Relaxed surfaces of TaNb2Zr2Mn6Al2Fe2 (I-4)

Miller indices refer to the conventional cell with roughly a = 11.3 Å, c = 7.2 Å. A slab's termination, or an adsorbate's site, needn't be the most stable one. Unless it was free, the lattice is the bulk crystal's, which may come from another functional.

A (101) slab (8 Al, 8 Fe, 24 Mn, 8 Nb, 4 Ta and 8 Zr atoms, net moment 0.4 μB), relaxed in r2SCAN with the first 24 atoms held:
60
Lattice="8.7617 0 0 1.453 8.6404 0 0 0 26.6476" pbc="T T F"
Mn 0.746 2.142 11.136
Fe 1.427 6.457 11.103
Mn 5.056 2.089 11.184
Ta 5.834 4.935 11.602
Mn 8.769 4.431 11.696
Nb 2.975 4.038 11.907
Al 3.643 6.773 12.344
Al 7.303 2.486 12.36
Al 8.005 6.791 12.356
Zr 2.929 0.902 12.849
Fe 5.842 0.517 13.023
Ta 0 0 13.111
Fe 0.788 2.829 13.536
Mn 5.114 2.818 13.593
Mn 5.844 7.13 13.616
Zr 1.423 5.676 13.929
Nb 7.283 4.639 14.226
Mn 4.35 5.187 14.19
Mn 2.925 3.207 14.736
Fe 3.611 7.478 14.784
Mn 7.978 7.533 14.791
Zr 7.387 1.776 15.212
Al 1.478 1.231 15.386
Nb 4.286 0.778 15.555
Mn 7.384 1.233 7.468
Mn 8.206 5.126 7.509
Fe 3.267 5.646 7.545
Zr 4.312 8.213 7.967
Mn 7.321 7.704 8.077
Nb 1.466 7.15 8.417
Mn 5.802 5.708 8.629
Mn 0.697 1.236 8.761
Fe 5.231 1.295 8.891
Zr 1.512 4.158 9.201
Al 4.371 3.724 9.323
Nb 7.112 3.218 9.54
Mn 8.001 6.027 9.908
Mn 3.658 6.11 9.908
Mn 2.974 1.689 10.007
Zr 7.246 0.265 10.482
Mn 2.958 8.387 10.562
Nb 5.867 7.814 10.737
Mn 0.774 3.641 15.969
Mn 5.138 3.578 15.991
Mn 1.479 7.877 15.98
Zr 5.801 6.439 16.473
Mn 8.854 5.892 16.55
Nb 2.967 5.415 16.775
Fe 7.353 3.901 17.21
Mn 8.032 8.275 17.233
Mn 3.497 8.347 17.283
Ta 2.965 2.428 17.47
Nb 8.816 1.807 17.738
Mn 5.862 1.906 17.78
Al 5.73 8.606 18.431
Al 1.013 4.322 18.491
Al 5.09 4.262 18.475
Ta 7.482 5.927 18.646
Fe 4.24 6.541 18.727
Zr 1.429 7.239 18.79

A (211) slab (12 Al, 12 Fe, 36 Mn, 12 Nb, 6 Ta and 12 Zr atoms, net moment 0.4 μB), relaxed in r2SCAN with the first 30 atoms held:
90
Lattice="8.7617 0 0 4.4028 12.6337 0 0 0 25.9376" pbc="T T F"
Mn 7.282 5.034 11.646
Fe 5.151 6.335 11.628
Mn 2.918 7.553 11.64
Mn 7.289 0.05 11.689
Fe 0.665 1.307 11.681
Mn 5.101 1.256 11.654
Al 2.912 2.532 11.7
Mn 5.159 3.773 11.668
Mn 9.468 3.803 11.733
Mn 9.545 6.312 11.678
Al 5.119 8.875 11.673
Al 9.519 8.857 11.687
Fe 7.334 10.153 11.737
Mn 5.095 11.398 11.735
Mn 9.483 11.391 11.712
Nb 11.638 10.079 13.146
Nb 2.931 0.115 13.208
Ta 7.309 7.59 13.231
Nb 7.24 2.508 13.317
Nb 3.023 5.026 13.255
Al 5.83 5.054 13.737
Mn 5.846 10.169 13.741
Mn 10.267 12.621 13.742
Mn 1.446 2.594 13.755
Fe 10.229 7.523 13.752
Zr 4.38 7.575 14.17
Zr 8.792 0.093 14.285
Ta 4.381 2.534 14.263
Zr 8.684 5.059 14.309
Zr 8.832 10.044 14.289
Al 8.131 3.785 7.423
Mn 8.215 6.414 7.443
Mn 5.911 2.496 7.49
Mn 5.906 7.561 7.545
Mn 3.641 8.905 7.527
Mn 5.817 12.609 7.527
Al 3.648 3.785 7.582
Al 10.169 10.118 7.588
Mn 7.952 11.354 7.64
Mn 12.354 11.392 7.552
Mn 3.692 1.224 7.654
Fe 8.181 1.369 7.683
Mn 3.534 6.339 7.655
Fe 10.268 4.968 7.861
Fe 7.956 8.87 7.866
Ta 1.483 2.572 9.009
Nb 5.821 5.016 8.994
Nb 10.192 7.746 9.044
Nb 10.324 12.578 9.117
Nb 5.731 10.098 9.179
Fe 4.413 2.467 9.626
Mn 8.677 5.109 9.606
Mn 4.387 7.614 9.592
Al 13.154 12.622 9.647
Mn 8.751 10.216 9.671
Zr 7.317 2.523 10.039
Zr 2.825 0.013 10.2
Zr 2.97 5.009 10.189
Zr 7.328 7.672 10.177
Ta 11.651 10.122 10.153
Al 2.202 1.262 15.784
Al 6.564 1.308 15.803
Mn 4.368 5.119 15.822
Mn 10.959 6.312 15.798
Al 8.751 7.573 15.763
Mn 10.999 8.868 15.786
Mn 4.373 10.068 15.844
Mn 6.625 11.347 15.776
Mn 8.764 12.611 15.802
Fe 8.792 2.548 15.914
Mn 2.181 3.803 15.855
Mn 6.554 3.821 15.928
Fe 6.531 6.35 15.868
Mn 6.567 8.847 15.88
Fe 10.981 11.386 15.858
Nb 4.301 2.542 17.145
Ta 4.407 12.585 17.197
Nb 8.704 5.163 17.261
Nb 4.376 7.587 17.327
Nb 8.911 10.099 17.255
Fe 7.328 12.599 17.892
Mn 7.362 2.465 18.025
Mn 2.967 5.107 18.031
Ta 10.298 7.51 18.036
Mn 7.428 7.639 18.049
Al 11.695 10.032 18.052
Zr 5.773 0.001 18.235
Zr 1.544 2.329 18.338
Zr 5.879 5.183 18.322
Zr 5.907 10.246 18.322

A (110) slab (8 Al, 8 Fe, 24 Mn, 8 Nb, 4 Ta and 8 Zr atoms, net moment 0.5 μB), relaxed in r2SCAN with the first 27 atoms held:
60
Lattice="7.1359 0 0 3.568 8.0023 0 0 0 30.6013" pbc="T T F"
Al 0.898 1.998 11.841
Al 2.67 5.983 11.862
Nb 3.514 3.286 12.217
Mn 2.713 0.392 12.621
Mn 7.977 4.432 12.651
Zr 5.293 5.565 13.124
Fe 6.2 2.78 13.414
Mn 7.991 6.763 13.467
Ta 0 0 13.86
Mn 4.423 1.239 14.252
Fe 2.632 5.222 14.305
Zr 1.725 2.437 14.596
Mn 4.409 3.57 15.068
Mn 6.281 7.61 15.099
Nb 7.082 4.717 15.502
Al 6.238 2.019 15.857
Al 4.466 6.005 15.879
Zr 8.979 7.266 16.297
Fe 0.936 0.445 16.64
Mn 2.646 4.419 16.651
Nb 3.621 1.643 17.145
Mn 8.058 2.792 17.443
Mn 6.295 6.794 17.43
Ta 5.352 4.001 17.861
Mn 6.295 1.208 18.292
Mn 8.058 5.211 18.279
Nb 3.621 6.36 18.576
Al 2.361 2.068 7.884
Nb 3.584 4.547 7.9
Al 8.179 5.991 7.895
Zr 5.457 7.22 8.309
Mn 6.402 4.273 8.507
Fe 4.437 0.376 8.69
Nb 7.172 1.436 9.267
Mn 4.418 2.75 9.405
Mn 9.902 6.857 9.4
Ta 8.904 4.017 9.923
Mn 4.527 5.195 10.235
Mn 2.69 1.186 10.28
Nb 7.168 6.403 10.575
Mn 6.211 3.583 11.025
Fe 4.492 7.567 11.091
Zr 5.383 0.753 11.461
Mn 2.651 3.602 19.053
Fe 8.062 7.565 19.1
Zr 1.826 0.745 19.405
Al 4.473 2.007 19.812
Al 6.231 5.977 19.832
Nb 7.076 3.278 20.211
Mn 4.438 4.426 20.636
Mn 6.265 0.426 20.708
Zr 8.848 5.525 21.137
Fe 2.588 2.735 21.375
Mn 4.394 6.769 21.449
Ta 7.108 7.994 21.66
Mn 0.958 1.203 22.342
Fe 6.25 5.352 22.31
Zr 4.995 2.536 22.553
Mn 7.877 3.606 23.042
Mn 9.427 7.588 23.164

A (100) slab (8 Al, 8 Fe, 24 Mn, 8 Nb, 4 Ta and 8 Zr atoms, net moment 2.9 μB), relaxed in r2SCAN with the first 24 atoms held:
60
Lattice="7.1359 0 0 0 11.3169 0 0 0 25.8693" pbc="T T F"
Mn 4.49 1.151 10.948
Mn 0.855 6.812 10.909
Ta 1.784 0 11.508
Al 2.67 2.818 11.523
Ta 3.568 5.658 11.508
Al 2.67 8.499 11.492
Mn 0.855 4.505 12.107
Mn 4.49 10.166 12.067
Mn 6.214 0.56 12.659
Zr 5.293 3.414 12.711
Mn 6.281 6.257 12.661
Nb 0.054 9.143 12.67
Mn 0.841 2.28 13.178
Fe 4.504 7.939 13.158
Nb 3.514 1.162 13.682
Fe 2.632 4.008 13.788
Zr 1.843 6.861 13.752
Mn 2.727 9.647 13.788
Al 4.466 5.674 14.348
Al 0.898 11.302 14.326
Fe 6.2 1.651 14.886
Mn 6.295 7.328 14.886
Zr 5.411 10.114 14.922
Nb 7.082 4.497 14.992
Mn 4.2 8.171 7.533
Fe 0.675 2.257 7.884
Mn 6.26 4.137 8.01
Zr 5.352 1.104 8.143
Fe 6.184 9.549 8.231
Nb 7.126 7.052 8.264
Al 1.003 11.207 8.521
Al 4.375 5.745 8.637
Mn 2.704 1.609 9.227
Zr 1.842 4.474 9.202
Fe 2.56 7.255 9.274
Nb 3.558 10.175 9.419
Fe 4.492 3.429 9.821
Mn 0.91 9.073 9.785
Nb 0.051 2.175 10.305
Mn 6.242 5.109 10.336
Zr 5.297 7.913 10.36
Mn 6.289 10.79 10.375
Mn 4.462 3.38 15.538
Fe 0.87 9.056 15.483
Zr 1.759 2.287 15.909
Mn 2.64 5.143 16.032
Nb 3.599 7.907 16.001
Mn 2.673 10.727 16.061
Mn 4.435 1.114 16.531
Mn 0.938 6.821 16.624
Ta 5.516 5.545 16.988
Ta 7.101 11.167 16.992
Al 6.365 2.737 17.23
Al 6.146 8.414 17.248
Nb 3.816 3.544 17.849
Mn 1.041 4.488 17.844
Mn 4.356 10.139 17.804
Zr 1.633 9.083 18.176
Mn 2.265 0.827 18.306
Mn 3.141 6.402 18.297

A (001) slab (12 Al, 12 Fe, 36 Mn, 12 Nb, 6 Ta and 12 Zr atoms, net moment 0.1 μB), relaxed in r2SCAN with the first 35 atoms held:
90
Lattice="11.3169 0 0 0 11.3169 0 0 0 25.8214" pbc="T T F"
Zr 4.455 3.414 11.068
Ta 0 5.658 11.127
Zr 6.861 7.903 11.068
Zr 9.073 1.203 11.185
Zr 2.244 10.114 11.185
Mn 4.508 0.56 11.988
Fe 2.281 1.651 11.975
Al 0.015 2.84 12.013
Al 11.302 8.477 12.013
Fe 9.036 9.666 11.975
Mn 6.809 10.757 11.988
Mn 9.037 3.989 12.07
Mn 6.812 5.06 12.055
Mn 4.505 6.257 12.055
Mn 2.28 7.328 12.07
Ta 0 0 12.911
Nb 2.174 4.497 12.857
Nb 9.143 6.82 12.857
Nb 6.82 2.174 12.964
Nb 4.497 9.143 12.964
Al 8.477 0.015 13.809
Mn 3.989 2.28 13.752
Fe 9.666 2.281 13.847
Mn 5.06 4.505 13.766
Mn 10.757 4.508 13.833
Mn 0.56 6.809 13.833
Mn 6.257 6.812 13.766
Fe 1.651 9.036 13.847
Mn 7.328 9.037 13.752
Al 2.84 11.302 13.809
Zr 1.203 2.244 14.636
Zr 10.114 9.073 14.636
Ta 5.658 0 14.695
Zr 7.903 4.455 14.753
Zr 3.414 6.861 14.753
Zr 0.96 2.17 7.682
Zr 10.357 9.147 7.682
Mn 8.022 1.72 8.371
Al 5.646 3.017 8.404
Mn 1.089 5.014 8.431
Mn 10.228 6.303 8.431
Al 5.671 8.3 8.404
Mn 3.295 9.597 8.371
Mn 10.114 0.491 8.501
Fe 3.347 3.701 8.529
Fe 7.97 7.616 8.529
Mn 1.203 10.826 8.501
Nb 3.325 1.28 9.342
Nb 7.992 10.037 9.342
Nb 10.132 3.51 9.454
Nb 1.185 7.807 9.454
Ta 5.658 5.658 9.567
Fe 7.387 3.443 10.132
Fe 3.93 7.874 10.132
Mn 6.231 1.179 10.181
Mn 1.65 3.359 10.213
Al 2.825 5.623 10.231
Al 8.492 5.694 10.231
Mn 9.667 7.958 10.213
Mn 5.086 10.138 10.181
Mn 0.541 1.16 10.252
Mn 10.776 10.157 10.252
Mn 10.161 0.572 15.588
Mn 7.941 1.65 15.618
Al 5.671 2.835 15.593
Fe 3.39 3.943 15.636
Mn 1.168 5.08 15.562
Mn 10.149 6.237 15.562
Fe 7.926 7.374 15.636
Al 5.646 8.482 15.593
Mn 3.376 9.667 15.618
Mn 1.156 10.745 15.588
Ta 5.658 5.658 16.26
Nb 3.511 1.194 16.377
Nb 7.806 10.123 16.377
Nb 10.084 3.395 16.54
Nb 1.233 7.922 16.54
Mn 0.519 1.203 17.337
Fe 7.558 3.369 17.299
Fe 3.759 7.947 17.299
Mn 10.798 10.114 17.337
Mn 6.265 1.105 17.391
Mn 5.052 10.212 17.391
Mn 1.69 3.335 17.463
Al 8.447 5.643 17.471
Al 2.87 5.674 17.471
Mn 9.627 7.982 17.463
Ta 0 5.658 17.689
Zr 9.112 1.028 18.125
Zr 2.205 10.289 18.125

A (121) slab (12 Al, 12 Fe, 36 Mn, 12 Nb, 6 Ta and 12 Zr atoms, net moment 2.4 μB), relaxed in r2SCAN with the first 33 atoms held:
90
Lattice="8.7617 0 0 -4.4028 12.6337 0 0 0 28.2413" pbc="T T F"
Nb -0.117 12.15 11.691
Mn 4.386 10.575 12.017
Zr -0.071 9.111 12.278
Mn 5.114 2.246 12.44
Fe 0.788 2.282 12.485
Nb 5.885 7.998 12.538
Mn 2.916 8.599 12.508
Fe 1.427 6.631 12.889
Ta 5.834 5.056 13.177
Nb 2.975 4.123 13.338
Mn 0.007 4.569 13.336
Fe -2.245 10.814 13.296
Mn 2.122 10.858 13.263
Al 7.303 2.543 13.682
Fe 5.842 0.497 14.04
Zr 2.929 0.918 14.009
Mn -0.721 6.852 14.107
Mn 3.667 6.876 14.11
Ta 0 0 14.209
Mn -0.012 11.066 14.488
Mn 0.746 2.826 14.921
Mn 5.056 2.756 14.904
Mn -1.506 9.085 14.912
Zr 4.329 9.638 14.908
Nb 1.428 8.586 15.142
Mn 5.831 7.085 15.378
Zr 1.531 5.6 15.643
Nb -1.57 4.56 15.819
Al 4.384 5.038 15.752
Al -2.213 11.36 15.776
Al 2.149 11.37 15.756
Mn 2.933 2.984 16.145
Zr 7.238 1.521 16.406
Al 4.984 1.321 7.515
Al 1.066 1.19 7.551
Zr 5.752 4.023 8.236
Mn 0.1 3.531 8.294
Nb 3.042 2.921 8.598
Fe 7.373 1.513 8.713
Mn -0.629 5.817 9.086
Fe 3.397 5.709 9.161
Mn 1.475 12.152 9.177
Ta 2.966 0.067 9.253
Nb 4.429 12 9.303
Al -0.082 10.118 9.445
Zr 4.349 8.465 9.84
Fe -1.376 8.079 9.92
Mn 5.151 1.787 10.001
Mn 0.773 1.858 9.998
Mn 5.843 6.017 10.339
Ta 1.481 7.609 10.312
Mn -2.322 10.331 10.69
Mn 2.181 10.337 10.704
Mn 4.404 4.062 10.805
Zr 1.433 4.604 10.801
Nb 7.272 3.527 10.957
Mn 2.942 2.075 11.284
Zr 7.391 0.539 11.541
Al -0.767 6.304 11.637
Al 1.486 0.015 11.669
Al 3.669 6.329 11.668
Mn 1.524 1.019 16.586
Mn -0.773 7.307 16.573
Fe 3.656 7.286 16.626
Nb 4.405 0.428 16.657
Fe 4.326 11.669 17.005
Ta -0.044 10.101 17.307
Mn 2.926 9.575 17.443
Mn 0.733 3.244 17.531
Fe 5.012 3.248 17.5
Nb -2.915 9.127 17.459
Al 1.426 7.602 17.828
Fe -0.072 5.517 17.949
Ta 2.893 5.029 18.057
Zr 5.779 5.889 18.169
Mn -2.218 11.92 18.232
Mn 2.134 11.861 18.261
Mn 7.304 3.486 18.726
Nb 0.057 0.885 19.002
Mn 5.806 1.494 18.996
Zr 2.893 2.118 19.039
Mn 3.656 7.72 19.1
Mn -0.807 7.842 19.076
Mn -0.078 12.187 19.51
Nb 1.294 9.807 19.71
Zr 4.414 10.582 19.681
Al -1.496 10.136 19.942
Mn 5.784 8.021 20.292
Fe -2.633 12.579 20.597
Mn 2.467 12.385 20.777

A (310) slab (12 Al, 12 Fe, 36 Mn, 12 Nb, 6 Ta and 12 Zr atoms, net moment 0.6 μB), relaxed in r2SCAN with the first 38 atoms held:
90
Lattice="7.1359 0 0 3.568 17.8936 0 0 0 27.1528" pbc="T T F"
Fe 6.2 2.287 11.374
Mn 4.49 11.257 11.394
Nb 7.189 10.096 11.641
Fe 4.504 8.799 11.724
Mn 6.281 17.69 11.732
Zr 1.843 7.589 11.947
Al 4.466 6.274 12.136
Al 9.806 15.194 12.132
Nb 7.082 4.953 12.376
Mn 4.409 3.733 12.5
Mn 6.214 12.693 12.495
Zr 1.725 2.509 12.584
Mn 4.423 1.284 12.813
Mn 2.727 10.22 12.861
Ta 0 0 13.016
Mn 6.295 7.673 13.171
Mn 7.991 16.61 13.219
Zr 5.293 15.384 13.448
Mn 2.646 5.201 13.536
Mn 7.977 14.16 13.532
Nb 3.514 12.94 13.656
Al 6.238 2.699 13.9
Al 8.034 11.62 13.895
Zr 5.411 10.305 14.085
Mn 2.713 0.203 14.3
Fe 8.072 9.095 14.307
Nb 3.621 7.798 14.39
Mn 8.058 6.637 14.638
Fe 9.768 15.606 14.657
Ta 5.352 5.368 14.805
Mn 0.922 4.099 14.972
Fe 6.2 13.023 14.953
Nb 3.621 2.938 15.22
Fe 0.936 1.642 15.303
Mn 2.713 10.533 15.311
Zr 5.411 0.432 15.525
Al 6.238 8.037 15.711
Al 4.466 17.01 15.715
Fe 5.899 12.062 7.718
Mn 5.87 6.82 8.1
Al 8.106 13.383 8.404
Al 2.911 4.538 8.526
Zr 5.339 14.745 8.455
Fe 7.879 15.837 8.48
Mn 7.981 10.922 8.882
Nb 3.559 12.194 9.003
Zr 5.238 9.655 9.052
Mn 7.968 8.42 9.196
Mn 6.292 17.535 9.22
Mn 8.066 5.859 9.647
Ta 3.529 7.075 9.618
Mn 9.846 14.768 9.603
Mn 0.89 3.404 9.881
Zr 5.353 4.563 9.927
Mn 6.282 12.357 9.994
Nb 3.511 2.32 10.286
Al 2.658 9.839 10.308
Al 0.805 0.908 10.359
Zr 8.982 17.496 10.451
Mn 6.282 7.347 10.663
Fe 4.5 16.292 10.736
Nb 7.207 14.965 10.782
Fe 2.677 4.853 11.061
Mn 4.526 13.797 11.095
Ta 8.908 12.526 11.25
Nb 7.042 15.652 15.891
Mn 2.704 5.524 16.038
Zr 8.894 13.32 16.132
Mn 4.447 14.474 16.103
Mn 4.431 12.033 16.338
Ta 7.105 10.747 16.376
Mn 6.37 3.11 16.496
Mn 4.39 9.47 16.83
Mn 2.658 0.548 16.863
Nb 7.105 5.693 17.046
Zr 1.67 8.245 17.001
Mn 4.407 6.957 17.137
Mn 9.735 16.051 17.184
Al 6.336 13.334 17.514
Fe 4.559 1.963 17.593
Al 4.557 4.454 17.58
Zr 1.88 3.148 17.657
Nb 7.231 0.696 17.795
Mn 2.32 11.181 17.915
Ta 5.487 16.072 18.169
Fe 2.379 5.873 18.306
Nb 3.777 13.963 18.331
Mn 7.963 17.46 18.327
Mn 8.102 14.847 18.629
Mn 10.306 16.452 19.705

A (130) slab (12 Al, 12 Fe, 36 Mn, 12 Nb, 6 Ta and 12 Zr atoms, net moment 2.5 μB), relaxed in r2SCAN with the first 30 atoms held:
90
Lattice="7.1359 0 0 3.568 17.8936 0 0 0 24.9413" pbc="T T F"
Zr 5.411 1.749 11.079
Ta 1.784 5.368 11.14
Zr 8.861 12.587 11.099
Zr 5.411 8.988 11.202
Zr 5.293 16.043 11.181
Mn 2.713 0.905 11.997
Al 0.898 2.69 12.017
Mn 6.214 4.453 12.035
Mn 2.727 8.059 12.004
Fe 8.072 9.891 12.037
Al 6.238 11.649 12.041
Mn 4.409 13.389 12.028
Mn 7.991 16.961 12.025
Mn 4.49 6.263 12.055
Fe 9.768 15.208 12.085
Nb 7.189 7.158 12.835
Ta 0 0 12.93
Nb 3.514 3.673 12.93
Nb 7.082 14.22 12.929
Nb 3.621 10.736 13.024
Mn 4.423 0.933 13.835
Fe 6.2 2.686 13.774
Mn 7.977 4.505 13.831
Al 2.67 6.245 13.819
Fe 4.504 8.002 13.823
Mn 8.058 11.631 13.804
Mn 9.782 13.44 13.824
Al 4.466 15.204 13.842
Mn 6.295 9.835 13.856
Mn 6.281 16.989 13.863
Zr 5.286 5.455 7.745
Zr 8.666 8.918 7.719
Zr 5.336 12.621 7.825
Zr 1.865 1.757 7.864
Ta 8.824 16.062 7.988
Mn 6.226 0.895 8.317
Mn 4.511 9.771 8.343
Mn 2.64 11.61 8.349
Mn 4.396 16.847 8.343
Al 2.588 4.514 8.435
Al 8.03 13.421 8.411
Mn 6.254 15.302 8.43
Fe 4.506 2.742 8.539
Mn 7.961 6.27 8.453
Fe 6.213 8.105 8.573
Nb 3.673 -0.002 9.323
Nb 7.132 3.606 9.439
Nb 3.502 7.056 9.431
Ta 7.144 10.741 9.422
Nb 3.445 14.389 9.434
Fe 0.961 0.876 10.133
Mn 2.707 9.814 10.231
Mn 4.406 11.628 10.247
Fe 6.23 13.402 10.193
Mn 2.721 2.699 10.279
Mn 4.426 4.484 10.267
Mn 6.193 6.277 10.271
Al 8.037 8.035 10.308
Mn 7.981 15.234 10.304
Al 9.859 17.031 10.314
Zr 1.753 1.806 14.665
Zr 5.267 5.32 14.727
Zr 1.849 8.93 14.691
Ta 5.348 12.536 14.683
Zr 8.976 16.11 14.744
Al 6.249 0.847 15.586
Mn 4.414 2.678 15.64
Mn 8.025 6.274 15.613
Mn 6.294 8.082 15.591
Al 4.526 9.887 15.589
Mn 7.994 13.392 15.649
Mn 6.226 15.196 15.625
Fe 4.547 17.039 15.635
Fe 2.557 4.46 15.677
Mn 2.673 11.672 15.667
Nb 7.051 3.515 16.263
Ta 3.68 7.243 16.312
Nb 3.668 14.326 16.345
Nb 7.083 10.991 16.378
Nb 7.061 17.643 16.495
Fe 2.642 9.756 17.19
Fe 7.974 15.238 17.26
Mn 0.912 0.936 17.409
Mn 2.712 2.569 17.402
Al 4.301 4.635 17.394
Mn 6.248 6.199 17.413
Al 6.123 13.456 17.43
Mn 9.895 16.821 17.446
Mn 7.999 8.182 17.451
Mn 4.441 11.63 17.506
